Relaxed crystal structures

CuNi2O4 (P-1), relaxed in r2SCAN:
{"group": "P-1", "cell": {"a": 4.85, "b": 2.926, "c": 5.154, "alpha": 80.96, "beta": 73.21, "gamma": 89.23}, "sites": [["Cu", "1a", 0, 0, 0], ["Ni", "2i", 0.255, 0.7505, 0.4797], ["O", "2i", 0.8728, 0.7318, 0.7206], ["O", "2i", 0.6589, 0.7805, 0.3032]]}
